Relaxed structures: P42/mnm IrO2(110) on I-4 ZnIn2Te4(100)

4 cells of IrO2(110) on 1 of ZnIn2Te4(100), with [001] along [010]; the film is strained by −2.1% and −2.6% in the plane and +1.2% along its normal. The learned potential PET-MAD placed the film on the substrate, for up to three pairs of terminations. DFT then relaxed up to 6 Å on each side of the interface, with the rest of the substrate held and the rest of the film rigid, and the same atoms of each slab alone.

The strained slab of P42/mnm IrO2(110) alone (32 Ir and 64 O atoms), relaxed in r2SCAN+rVV10:
96
Lattice="6.1529 0 0 0 12.3832 0 0 0 25.6" pbc="T T F"
O 2.467 4.289 6.754
O 5.543 4.289 6.754
O 2.467 10.481 6.754
O 5.544 10.481 6.754
O 0.929 0.034 7.902
O 4.005 0.034 7.902
O 0.929 6.226 7.902
O 4.005 6.226 7.902
Ir 2.467 1.229 8.038
Ir 5.543 1.229 8.038
O 0.929 2.417 7.986
O 4.005 2.417 7.986
Ir 0.929 4.321 7.95
Ir 4.005 4.321 7.95
Ir 2.467 7.42 8.038
Ir 5.543 7.421 8.038
O 0.929 8.609 7.986
O 4.005 8.609 7.986
Ir 0.929 10.513 7.95
Ir 4.006 10.513 7.95
O 2.467 4.309 9.219
O 5.543 4.309 9.219
O 2.467 10.501 9.219
O 5.544 10.501 9.219
O 2.467 1.038 9.951
O 5.544 1.038 9.951
O 2.467 7.229 9.951
O 5.544 7.229 9.951
O 0.929 3.049 11.14
O 4.006 3.049 11.14
O 0.929 9.24 11.14
O 4.006 9.241 11.14
Ir 0.929 1.145 11.19
Ir 4.006 1.145 11.19
Ir 2.468 4.245 11.175
Ir 5.544 4.246 11.175
O 0.93 5.433 11.219
O 4.006 5.433 11.219
Ir 0.929 7.337 11.19
Ir 4.006 7.337 11.19
Ir 2.467 10.437 11.175
Ir 5.544 10.437 11.175
O 0.929 11.624 11.219
O 4.006 11.624 11.219
O 2.467 1.156 12.437
O 5.544 1.156 12.437
O 2.467 7.348 12.437
O 5.544 7.348 12.437
O 2.467 4.243 13.157
O 5.544 4.243 13.157
O 2.467 10.435 13.157
O 5.544 10.435 13.157
Ir 2.467 1.148 14.406
Ir 5.544 1.148 14.406
O 0.928 2.344 14.412
O 4.005 2.344 14.412
Ir 0.929 4.245 14.403
Ir 4.005 4.245 14.403
O 0.929 6.143 14.404
O 4.005 6.143 14.404
Ir 2.467 7.34 14.406
Ir 5.544 7.34 14.406
O 0.928 8.536 14.412
O 4.005 8.536 14.412
Ir 0.929 10.436 14.403
Ir 4.005 10.436 14.403
O 0.929 12.335 14.404
O 4.005 12.335 14.404
O 2.467 4.242 15.625
O 5.544 4.242 15.625
O 2.467 10.434 15.625
O 5.544 10.434 15.625
O 2.464 1.145 16.362
O 5.541 1.145 16.362
O 2.464 7.337 16.362
O 5.541 7.337 16.362
Ir 0.927 1.159 17.644
Ir 4.003 1.159 17.644
Ir 2.465 4.254 17.552
Ir 5.542 4.254 17.552
Ir 0.927 7.35 17.644
Ir 4.003 7.35 17.644
Ir 2.465 10.445 17.552
Ir 5.542 10.445 17.552
O 0.927 3.065 17.654
O 4.003 3.065 17.654
O 0.927 5.44 17.696
O 4.003 5.44 17.696
O 0.927 9.256 17.654
O 4.003 9.256 17.654
O 0.927 11.631 17.696
O 4.003 11.631 17.696
O 2.464 1.168 18.826
O 5.54 1.168 18.826
O 2.464 7.359 18.826
O 5.54 7.359 18.826
